Relaxed structures from a DFT study of these cases:
- an O vacancy with added S near the interface of amorphous HfO2 on amorphous InGaZn4O7
- an O vacancy near the interface of amorphous HfO2 on amorphous InGaZn4O7

They can include metastable forms and reference structures, such as a clean host or a free molecule. Learned potentials proposed many of the starting structures, and made any amorphous part.

A periodic cell (Ga11Hf40In11O156SZn44, charge +2), relaxed in r2SCAN:
263
Lattice="11 0 0 0 11 0 0 0 26.5684" pbc="T T T"
O 4.391 8.593 0.141
O 2.96 6.475 0.631
O 0.003 7.153 0.573
O 9.721 9.492 0.837
In 1.404 2.562 0.859
O 6.787 8.908 0.913
Zn 7.37 7.052 1.1
O 1.916 10.009 1.107
Zn 0.063 10.833 1.132
O 6.178 5.519 1.28
Zn 5.918 1.774 1.382
O 1.268 4.514 1.484
Zn 2.89 8.352 1.454
O 5.226 10.942 1.529
In 7.968 10.477 1.587
Zn 4.429 5.991 1.95
Zn 3.365 0.094 2.081
O 10.826 1.575 2.064
Zn 10.159 7.895 2.185
O 7.795 1.427 2.253
O 2.586 1.836 2.45
O 5.336 3.228 2.477
Zn 5.554 9.092 2.518
O 8.857 4.118 2.687
Zn 6.874 4.338 2.693
Ga 9.254 2.358 2.807
O 8.418 7.254 2.785
O 4.213 7.791 2.867
Zn 1.47 5.2 3.23
O 3.457 5.407 3.587
O 7.028 9.951 3.585
Zn 0.966 1.851 3.732
In 3.721 3.198 3.709
O 0.09 6.513 3.669
O 10.251 9.195 3.895
O 3.933 10.605 3.961
In 9.011 5.706 4.127
Zn 5.74 0.213 4.39
O 1.71 3.525 4.428
O 9.917 1.89 4.537
O 2.161 8.389 4.51
Zn 8.198 8.705 4.469
O 7.039 4.904 4.6
Ga 3.573 7.036 4.609
Zn 10.12 10.954 4.734
Ga 0.387 7.97 4.773
O 5.028 2.08 5.015
O 1.241 0.322 5.095
Ga 2.707 10.052 5.15
Zn 6.358 3.386 5.505
O 8.248 7.213 5.683
O 5.009 7.415 5.713
Zn 1.022 4.699 5.887
O 10.021 4.981 5.879
Zn 9.539 3.083 6.126
Zn 6.492 6.176 6.071
O 8.864 10.408 6.107
O 2.356 6.123 6.155
O 5.959 10.854 6.399
Ga 1.178 1.385 6.644
O 0.092 7.982 6.588
O 7.743 2.451 6.739
Zn 4.675 1.366 6.777
Zn 5.276 8.982 6.832
Ga 7.651 0.529 6.922
O 0.442 3.024 6.928
O 5.365 4.541 6.89
O 3.208 9.516 6.882
In 9.451 6.604 7.329
O 2.851 1.175 7.398
Zn 3.707 5.366 7.372
Zn 10.169 9.604 7.373
Zn 1.974 7.725 7.535
O 0.129 0.303 7.723
O 7.625 5.587 8.024
O 5.222 2.093 8.527
In 6.59 3.724 8.467
O 6.21 8.403 8.484
Ga 2.62 10.513 8.472
O 7.69 0.331 8.735
Zn 0.606 3.966 8.705
O 3.482 6.925 8.668
O 10.688 5.676 8.763
O 9.381 8.449 8.772
O 2.572 4.201 8.854
O 1.478 9.108 8.944
Zn 3.294 2.423 9.194
Ga 0.195 1.003 9.44
Zn 5.749 0.563 9.572
In 6.725 6.572 9.632
Zn 4.483 8.382 9.622
O 4.163 10.322 9.597
O 2.002 0.855 9.824
O 10.584 2.675 9.752
In 7.73 9.458 9.81
O 5.363 4.985 10.079
In 3.312 5.603 10.323
In 10.92 9.021 10.35
O 10.079 0.004 10.452
Zn 8.267 1.434 10.513
O 7.375 3.211 10.506
Ga 10.197 6.019 10.476
O 8.394 6.229 10.954
O 6.347 8.135 11.035
O 6.9 0.099 11.08
O 3.989 2.215 11.068
O 0.494 7.162 11.193
Zn 5.548 3.386 11.373
O 3.753 7.46 11.408
In 3.292 0.114 11.496
O 9.042 8.972 11.51
Zn 10.613 2.72 11.695
O 10.421 4.652 11.737
Zn 8.376 4.429 11.773
O 1.535 9.954 12.021
O 2.457 4.803 12.077
Zn 2.118 8.13 12.18
Zn 2.662 2.779 12.418
Zn 7.883 7.801 12.438
Zn 9.487 10.683 12.389
O 9.058 1.628 12.459
Ga 5.114 8.099 12.545
O 4.728 9.925 12.554
Zn 0.8 5.726 12.739
O 0.913 2.061 12.89
Zn 6.431 10.915 12.939
O 5.031 3.908 13.232
O 6.406 6.903 13.405
O 3.54 0.969 13.474
O 8.142 4.255 13.71
O 6.564 1.71 13.837
Zn 3.363 4.956 13.804
O 1.707 7.26 13.826
Zn 1.062 10.582 13.815
O 7.241 9.408 13.92
Ga 8.304 2.385 14.033
Zn 6.354 5.023 13.959
O 10.154 9.781 14.003
O 10.246 6.125 14.204
O 2.795 3.154 14.516
Zn 10.966 8.035 14.521
O 4.455 8.22 14.454
Zn 3.989 10.287 14.506
Hf 4.706 2.19 14.64
Hf 0.795 2.481 14.877
O 9.724 2.178 15.244
S 0.257 5.03 15.165
O 2.242 9.62 15.158
Hf 6.239 7.763 15.437
O 0.935 0.662 15.464
O 3.269 5.693 15.527
O 8.45 7.633 15.491
Hf 8.566 9.799 15.475
Hf 8.829 5.589 15.662
Hf 2.764 7.673 15.732
O 6.691 5.768 15.838
O 4.892 0.537 15.898
O 7.81 0.607 16.14
O 4.932 3.504 16.202
O 0.757 7.632 16.313
O 8.076 3.78 16.365
O 6.783 9.32 16.619
O 10.155 9.559 16.65
O 1.457 3.293 16.717
O 4.782 7.396 16.831
Hf 1.222 10.323 17.008
Hf 3.173 4.397 17.064
Hf 8.851 2.026 17.26
Hf 6.101 0.027 17.437
Hf 6.432 4.459 17.504
O 9.604 5.968 17.51
O 2.657 8.869 17.547
Hf 10.444 7.784 17.822
O 2.117 0.79 17.943
O 10.407 0.837 18.005
O 2.798 6.099 18.195
O 10.136 3.325 18.344
Hf 0.922 2.25 18.5
O 4.712 4.304 18.521
O 7.532 3.099 18.625
Hf 4.045 7.87 18.577
O 7.761 0.525 18.674
O 7.325 5.769 18.748
O 4.992 9.817 18.674
O 8.749 8.622 18.768
O 0.297 9.493 18.812
O 5.225 1.502 19.124
O 2.305 3.713 19.119
Hf 9.027 4.768 19.297
O 0.528 7.061 19.448
Hf 9.494 10.514 19.499
O 5.625 7.46 19.853
Hf 4.179 3.138 20.103
Hf 1.833 5.565 20.058
Hf 7.654 7.739 20.216
O 2.513 10.308 20.3
Hf 4.457 10.905 20.32
Hf 7.24 1.937 20.443
O 2.961 7.499 20.447
O 0.841 1.902 20.504
Hf 1.192 8.771 20.526
O 10.91 4.64 20.602
O 9.136 1.21 20.667
O 8.976 6.376 20.724
O 5.885 3.42 21.039
O 8.52 3.698 20.958
O 3.508 4.867 21.137
O 8.486 9.493 21.123
O 10.932 10.357 21.08
O 6.284 0.313 21.213
O 3.486 1.516 21.222
Hf 10.268 2.668 21.529
Hf 4.764 7.42 21.73
O 4.694 9.471 21.822
Hf 1.728 0.536 21.872
O 10.828 7.909 22.105
O 6.779 8.036 22.15
O 1.399 5.943 22.244
Hf 10.209 5.834 22.312
O 1.796 9.447 22.536
O 5.777 5.883 22.618
O 7.476 2.217 22.693
Hf 9.864 9.815 22.817
Hf 6.507 10.062 22.781
O 10.939 1.161 22.871
Hf 6.688 4.074 22.867
O 1.888 3.18 23.038
Hf 3.046 4.697 23.138
O 10.383 3.894 23.161
O 8.339 5.537 23.296
O 3.521 7.159 23.308
Hf 1.472 7.698 23.488
O 8.28 10.851 23.508
O 4.715 3.509 23.609
O 2.318 0.735 23.885
O 8.802 8.329 23.86
Hf 7.152 7.051 24.097
O 5.694 0.44 24.166
Hf 0.605 2.369 24.486
O 10.958 6.657 24.548
O 5.942 8.772 24.486
Hf 7.724 1.498 24.644
O 0.008 9.534 24.577
Hf 4.089 1.89 24.789
O 7.345 3.657 24.879
Zn 9.271 4.102 24.883
O 2.495 5.615 24.88
O 9.559 2.027 24.978
O 5.638 6.085 25.234
O 2.247 8.404 25.227
Hf 3.953 7.133 25.441
Hf 1.948 10.399 25.44
O 2.483 2.783 25.635
Hf 9.876 8.086 25.643
O 0.075 4.005 25.756
O 3.77 0.109 25.885
O 8.243 6.933 25.902
O 0.74 0.899 26.118
Hf 5.592 10.119 26.074
O 5.349 2.515 26.2
Zn 6.011 4.384 26.2
O 7.319 0.282 26.26
Hf 1.106 5.655 26.392

A periodic cell (Ga11Hf40In11O156SZn44, charge +2, net moment 2 μB), relaxed in r2SCAN:
263
Lattice="11 0 0 0 11 0 0 0 26.5684" pbc="T T T"
O 4.388 8.556 0.2
O 10.949 7.071 0.539
O 2.973 6.42 0.652
O 9.729 9.451 0.832
In 1.453 2.471 0.865
O 6.758 8.929 0.962
Zn 7.343 7.073 1.117
Zn 0.175 10.735 1.058
O 6.184 5.511 1.285
Zn 5.894 1.772 1.468
O 1.273 4.439 1.492
Zn 2.866 8.305 1.507
O 1.876 9.912 1.483
O 5.167 10.957 1.52
In 8.004 10.471 1.569
O 10.852 1.526 2.012
Zn 4.445 5.971 1.987
Zn 3.32 0.021 2.176
O 7.814 1.425 2.214
Zn 10.187 7.895 2.18
O 2.626 1.823 2.48
O 5.385 3.235 2.575
Zn 5.54 9.112 2.58
Ga 9.293 2.342 2.75
O 8.893 4.107 2.669
Zn 6.92 4.348 2.696
O 8.434 7.243 2.773
O 4.249 7.753 2.907
Zn 1.48 5.163 3.229
O 3.459 5.381 3.607
O 0.12 6.511 3.649
O 7.058 9.97 3.589
Zn 0.974 1.821 3.714
In 3.732 3.184 3.751
O 10.255 9.171 3.907
O 4.01 10.548 4.015
In 9.046 5.697 4.113
Zn 5.791 0.214 4.44
O 1.712 3.496 4.437
Zn 8.217 8.681 4.428
O 9.942 1.871 4.492
O 7.085 4.895 4.613
Ga 3.594 7.008 4.638
O 2.19 8.363 4.555
Zn 10.139 10.938 4.713
Ga 0.411 7.961 4.772
O 5.048 2.052 5.045
O 1.277 0.303 5.092
Ga 2.737 10.029 5.171
Zn 6.377 3.373 5.484
O 8.284 7.215 5.665
O 5.029 7.388 5.752
Zn 1.037 4.68 5.888
O 10.043 4.964 5.86
Zn 9.556 3.063 6.087
Zn 6.528 6.162 6.081
O 8.913 10.435 6.126
O 2.369 6.096 6.158
O 5.997 10.836 6.438
Ga 1.212 1.363 6.635
O 0.116 7.976 6.594
O 7.768 2.442 6.737
Zn 4.71 1.349 6.81
Zn 5.298 8.969 6.847
Ga 7.685 0.525 6.946
O 0.445 2.987 6.915
O 5.363 4.502 6.875
O 3.23 9.514 6.911
In 9.472 6.595 7.31
O 2.88 1.182 7.41
Zn 3.72 5.345 7.372
Zn 10.18 9.594 7.381
Zn 1.974 7.714 7.54
O 0.219 0.251 7.743
O 7.614 5.61 7.971
In 6.604 3.728 8.445
O 6.194 8.42 8.54
Ga 2.634 10.523 8.485
O 5.262 2.074 8.556
Zn 0.642 3.928 8.678
O 10.746 5.651 8.697
O 3.473 6.906 8.656
O 7.73 0.312 8.758
O 9.412 8.44 8.788
O 2.596 4.189 8.863
O 1.546 9.088 9
Zn 3.333 2.419 9.195
Ga 0.228 0.99 9.443
Zn 5.802 0.528 9.584
In 6.744 6.59 9.612
Zn 4.44 8.389 9.573
O 4.188 10.339 9.612
O 10.604 2.661 9.745
O 2.032 0.868 9.844
In 7.796 9.444 9.888
O 5.378 5.009 10.059
In 3.32 5.614 10.325
Ga 10.287 5.993 10.413
In 10.962 9.012 10.367
O 10.104 10.991 10.444
Zn 8.307 1.462 10.456
O 7.391 3.226 10.466
O 8.474 6.195 10.83
O 6.976 0.11 11.112
O 4.01 2.249 11.081
O 0.593 7.125 11.132
O 6.552 8.096 11.104
Zn 5.573 3.422 11.346
O 3.876 7.494 11.371
In 3.334 0.142 11.508
O 9.14 8.951 11.565
Zn 10.698 2.727 11.69
Zn 8.423 4.434 11.702
O 10.464 4.651 11.707
O 2.467 4.862 12.095
Zn 2.235 8.175 12.1
O 1.581 9.986 12.054
O 9.089 1.7 12.384
Zn 2.676 2.827 12.395
Zn 9.482 10.728 12.369
Zn 8.171 7.542 12.463
Ga 5.257 8.148 12.511
O 4.802 9.958 12.543
Zn 0.761 5.799 12.755
O 0.959 2.062 12.927
Zn 6.489 10.941 12.966
O 5.066 3.95 13.207
O 3.578 0.987 13.484
O 6.49 6.982 13.464
O 8.128 4.332 13.641
O 1.678 7.393 13.739
Zn 3.412 4.99 13.798
O 9.576 6.746 13.764
Zn 1.068 10.678 13.827
O 6.629 1.743 13.87
Ga 8.342 2.483 13.917
Zn 6.339 5.098 13.964
O 10.123 9.973 14.035
O 7.234 9.494 14.061
Zn 10.877 8.126 14.306
O 4.423 8.237 14.4
O 2.84 3.191 14.488
Zn 4.006 10.31 14.504
Hf 4.754 2.222 14.63
Hf 0.918 2.569 14.923
S 0.182 5.098 14.928
O 9.788 2.313 15.124
O 2.225 9.684 15.215
O 0.978 0.757 15.518
O 3.171 5.699 15.53
Hf 8.792 5.793 15.524
Hf 6.19 7.86 15.476
Hf 8.562 9.838 15.541
Hf 2.699 7.697 15.634
O 8.376 7.775 15.8
O 4.884 0.611 15.895
O 6.656 5.846 15.852
O 0.632 7.241 16.049
O 4.959 3.584 16.158
O 7.894 0.62 16.282
O 8.178 3.94 16.298
O 10.351 9.485 16.537
O 6.662 9.414 16.671
O 1.592 3.246 16.803
O 4.645 7.505 16.789
Hf 1.209 10.415 17.048
Hf 8.964 2.182 17.064
Hf 3.221 4.428 17.108
O 9.643 5.968 17.408
Hf 6.061 0.116 17.503
Hf 6.512 4.401 17.476
O 2.346 8.697 17.538
Hf 10.473 7.779 17.718
O 10.368 0.861 17.988
O 2.104 0.785 18.118
O 7.299 2.654 18.236
O 10.185 3.412 18.244
O 2.834 6.069 18.289
O 4.768 4.259 18.53
Hf 0.897 2.273 18.584
Hf 3.954 7.91 18.562
O 4.767 9.872 18.641
O 8.768 8.476 18.709
O 7.423 5.615 18.805
O 0.219 9.486 18.827
O 7.574 0.135 18.903
O 5.162 1.481 19.163
O 2.293 3.717 19.24
Hf 9.317 4.97 19.287
O 0.451 6.984 19.393
Hf 9.412 10.458 19.515
O 5.582 7.446 19.786
Hf 4.192 3.166 20.134
Hf 1.823 5.561 20.134
Hf 7.644 7.692 20.202
Hf 7.204 1.845 20.263
Hf 4.367 10.917 20.351
O 8.528 3.544 20.462
O 2.877 7.529 20.475
Hf 1.1 8.752 20.486
O 2.432 10.264 20.45
O 0.628 1.947 20.563
O 9.034 1.055 20.702
O 10.887 4.676 20.701
O 8.943 6.379 20.886
O 3.365 1.559 21.14
O 5.917 3.301 21.105
O 8.563 9.345 21.081
O 10.943 10.339 21.144
O 3.583 4.948 21.177
O 6.159 0.401 21.325
Hf 9.986 2.643 21.611
Hf 4.751 7.34 21.681
Hf 1.608 0.628 21.849
O 4.633 9.423 21.79
O 10.96 7.935 22.097
O 6.711 8.055 22.142
O 1.424 5.925 22.272
Hf 10.195 5.871 22.475
O 5.835 5.84 22.578
O 7.888 2.41 22.665
Hf 9.814 9.769 22.814
Hf 6.325 10.081 22.835
O 10.853 1.151 22.941
Hf 6.598 3.994 22.949
O 1.782 9.627 22.949
O 1.797 3.268 22.995
O 10.319 3.906 23.185
Hf 3.017 4.691 23.166
O 3.571 7.184 23.321
O 8.288 5.428 23.425
O 8.184 10.779 23.448
Hf 1.534 7.647 23.517
O 4.664 3.456 23.627
O 2.346 0.964 23.78
O 8.839 8.172 23.751
Hf 7.105 7.037 24.058
O 5.676 0.532 24.189
Hf 0.583 2.432 24.485
O 10.941 6.644 24.478
O 5.903 8.783 24.528
Hf 7.801 1.426 24.643
O 10.822 9.569 24.648
Hf 4.055 1.877 24.877
O 7.223 3.497 24.942
Zn 9.171 4.075 24.907
O 2.443 5.677 24.857
Hf 1.862 10.386 24.994
O 9.572 2.011 25.085
O 5.596 6.029 25.199
O 2.192 8.377 25.292
Hf 3.945 7.133 25.486
O 2.421 2.877 25.621
Hf 9.844 8.047 25.645
O 0.001 4.042 25.742
O 3.664 10.995 25.761
O 8.157 6.994 25.891
O 0.832 0.825 26.035
Hf 5.529 10.118 26.144
O 7.311 0.25 26.239
Zn 5.947 4.352 26.25
O 5.171 2.538 26.359
Hf 1.104 5.596 26.43

A periodic cell (Ga11Hf40In11O156SZn44), relaxed in r2SCAN:
263
Lattice="11 0 0 0 11 0 0 0 26.5684" pbc="T T T"
O 4.398 8.577 0.188
O 10.955 7.076 0.552
O 2.959 6.444 0.671
In 1.458 2.476 0.829
O 9.731 9.46 0.83
O 6.792 8.92 0.908
Zn 0.189 10.731 1.034
Zn 7.346 7.057 1.107
O 6.185 5.5 1.31
Zn 5.915 1.742 1.418
O 1.293 4.438 1.486
Zn 2.861 8.321 1.488
O 5.171 10.933 1.503
O 1.859 9.911 1.563
In 8.004 10.47 1.566
O 10.865 1.529 2
Zn 4.446 5.987 1.974
Zn 3.337 0.023 2.157
Zn 10.188 7.902 2.167
O 7.824 1.409 2.263
O 2.638 1.825 2.45
Zn 5.538 9.108 2.492
O 5.419 3.184 2.572
Ga 9.311 2.335 2.745
O 8.907 4.1 2.661
Zn 6.932 4.321 2.688
O 8.441 7.236 2.767
O 4.257 7.758 2.908
Zn 1.505 5.157 3.218
O 3.485 5.369 3.599
O 0.133 6.494 3.647
O 7.05 9.94 3.564
Zn 0.998 1.803 3.682
In 3.751 3.166 3.725
O 10.255 9.164 3.896
O 4.004 10.564 4.01
In 9.051 5.692 4.101
Zn 5.797 0.186 4.416
O 1.731 3.476 4.425
Zn 8.208 8.664 4.407
O 9.959 1.867 4.489
O 7.096 4.874 4.607
Ga 3.608 7.002 4.63
O 2.202 8.356 4.568
Ga 0.418 7.956 4.749
Zn 10.134 10.933 4.697
O 5.056 2.023 5.032
O 1.274 0.287 5.069
Ga 2.748 10.028 5.167
Zn 6.379 3.346 5.456
O 8.284 7.208 5.65
O 10.031 4.952 5.848
O 5.04 7.367 5.765
Zn 1.023 4.668 5.856
Zn 9.551 3.051 6.077
O 2.362 6.073 6.115
Zn 6.534 6.131 6.082
O 8.891 10.432 6.1
O 5.995 10.802 6.428
Ga 1.2 1.368 6.598
O 0.103 7.974 6.566
O 7.766 2.421 6.731
Zn 4.701 1.322 6.791
O 5.348 4.458 6.843
O 0.443 2.994 6.897
Zn 5.306 8.951 6.854
O 3.27 9.523 6.904
Ga 7.671 0.507 6.951
Zn 3.705 5.302 7.332
In 9.459 6.59 7.306
Zn 10.176 9.601 7.344
O 2.864 1.174 7.371
Zn 1.921 7.67 7.514
O 0.16 0.292 7.692
O 7.582 5.604 7.92
In 6.594 3.698 8.415
O 5.239 2.047 8.534
Ga 2.632 10.533 8.468
O 3.423 6.862 8.585
O 6.159 8.382 8.635
Zn 0.657 3.949 8.655
O 10.804 5.688 8.652
O 9.367 8.445 8.723
O 7.667 0.283 8.764
O 2.614 4.17 8.828
O 1.513 9.105 8.911
Zn 3.312 2.395 9.2
Ga 0.224 1.027 9.398
Zn 4.311 8.373 9.465
Zn 5.754 0.533 9.616
In 6.775 6.534 9.642
O 4.156 10.322 9.633
O 2.021 0.853 9.804
O 10.69 2.704 9.774
In 7.749 9.414 9.873
O 5.373 4.985 10.032
In 3.305 5.59 10.295
In 10.925 9.042 10.28
O 10.072 0.028 10.355
O 7.401 3.169 10.393
Ga 10.352 5.995 10.398
Zn 8.283 1.394 10.479
O 8.534 6.115 10.716
O 6.901 0.028 11.14
O 4.001 2.203 11.059
O 0.593 7.19 11.052
O 3.74 7.539 11.225
Zn 5.604 3.354 11.297
O 6.629 7.931 11.27
O 9.131 9.021 11.479
In 3.294 0.127 11.561
Zn 8.507 4.397 11.635
Zn 10.814 2.721 11.74
O 10.57 4.648 11.664
Zn 2.094 8.201 12.03
O 1.493 10.042 12.018
O 2.588 4.891 12.136
O 9.16 1.689 12.323
Zn 9.531 10.745 12.326
Ga 5.141 8.043 12.375
Zn 2.804 2.876 12.51
Zn 8.152 7.784 12.59
O 4.672 9.794 12.65
Zn 0.816 5.64 12.871
O 1.062 1.992 12.997
Zn 6.412 10.746 13.006
O 5.164 3.839 13.134
O 3.73 1.024 13.479
O 8.157 4.205 13.515
O 5.443 6.731 13.616
Zn 3.729 5.198 13.746
O 9.318 6.834 13.73
O 1.534 7.43 13.675
Zn 0.93 10.838 13.818
O 6.693 1.564 13.855
Ga 8.385 2.39 13.895
Zn 6.468 5.056 13.859
O 7.194 9.139 14.008
O 10.02 10.009 14.055
Zn 10.7 8.111 14.228
Hf 4.873 2.273 14.641
O 2.953 3.272 14.55
Zn 3.936 10.435 14.701
Hf 1.007 2.649 15.002
S 0.289 4.983 14.966
O 4.33 8.558 15.14
O 2.091 9.809 15.062
O 9.724 2.23 15.165
Hf 8.988 5.809 15.506
O 3.254 5.897 15.479
Hf 2.459 7.771 15.514
O 6.92 5.89 15.588
Hf 6.1 7.785 15.556
Hf 8.466 9.906 15.584
O 0.857 0.831 15.653
O 4.838 0.758 16.012
O 5.125 3.787 16.021
O 8.641 7.846 16.081
O 0.511 7.97 16.123
O 7.763 0.693 16.318
O 8.23 4.044 16.359
O 6.639 9.43 16.626
O 10.01 9.921 16.804
O 1.838 3.146 16.879
Hf 3.322 4.499 16.951
Hf 1.154 10.295 16.957
Hf 8.914 2.246 17.096
O 5.267 6.865 17.211
Hf 6.542 4.663 17.441
O 9.788 5.978 17.411
O 2.652 8.717 17.406
Hf 6.03 0.128 17.543
Hf 10.18 7.923 17.643
O 1.973 0.63 18.128
O 10.209 1.02 18.245
O 10.303 3.493 18.17
O 7.271 2.825 18.26
O 2.807 6.018 18.252
O 4.771 4.2 18.447
Hf 4.058 7.757 18.501
Hf 0.929 2.242 18.575
O 4.862 9.79 18.699
O 7.549 5.76 18.839
O 0.26 9.416 18.755
O 7.561 0.239 18.911
O 8.694 8.601 18.904
O 5.147 1.454 19.155
Hf 9.448 5.014 19.259
O 2.263 3.67 19.381
O 0.377 6.925 19.408
Hf 9.406 10.549 19.486
O 5.596 7.376 19.882
Hf 4.182 3.155 20.083
Hf 1.824 5.55 20.105
Hf 7.207 1.904 20.236
Hf 7.614 7.634 20.28
O 8.595 3.543 20.42
O 2.896 7.51 20.408
Hf 1.08 8.687 20.421
Hf 4.389 10.863 20.369
O 2.441 10.207 20.478
O 0.618 1.91 20.577
O 10.91 4.645 20.749
O 8.981 1.034 20.807
O 8.977 6.368 20.932
O 3.367 1.532 21.116
O 5.911 3.335 21.087
O 10.904 10.283 21.075
O 3.608 4.984 21.174
O 6.162 0.434 21.337
O 8.352 9.452 21.266
Hf 9.984 2.625 21.603
Hf 4.72 7.318 21.71
Hf 1.622 0.597 21.806
O 4.713 9.398 21.8
O 10.934 7.94 22.108
O 6.705 7.937 22.186
O 1.436 5.955 22.278
Hf 10.219 5.837 22.462
O 7.894 2.447 22.69
O 5.751 5.812 22.682
Hf 6.541 10.017 22.704
Hf 9.828 9.803 22.805
Hf 6.584 3.991 22.944
O 10.871 1.088 22.953
O 1.804 3.295 22.994
O 1.762 9.634 22.954
O 10.327 3.873 23.204
Hf 3.038 4.704 23.151
O 8.289 5.431 23.414
O 3.535 7.227 23.356
Hf 1.496 7.667 23.526
O 4.662 3.433 23.616
O 8.258 10.826 23.554
O 2.369 0.97 23.745
O 8.804 8.22 23.807
Hf 7.103 7.011 24.105
O 5.729 0.525 24.188
Hf 0.589 2.429 24.457
O 10.936 6.633 24.501
O 5.977 8.803 24.503
O 10.845 9.542 24.649
Hf 7.781 1.456 24.661
Hf 4.08 1.841 24.831
Zn 9.171 4.076 24.904
O 2.459 5.655 24.877
O 7.209 3.536 24.96
Hf 1.863 10.393 24.956
O 9.57 2.032 25.099
O 5.583 6.064 25.274
O 2.17 8.388 25.313
Hf 3.919 7.147 25.491
O 2.431 2.842 25.597
Hf 9.839 8.046 25.641
O 3.672 10.972 25.734
O 0.02 4.032 25.755
O 8.191 6.922 25.913
O 0.836 0.809 26.024
Hf 5.559 10.125 26.06
O 7.286 0.318 26.297
O 5.153 2.536 26.347
Zn 5.923 4.35 26.256
Hf 1.098 5.6 26.42
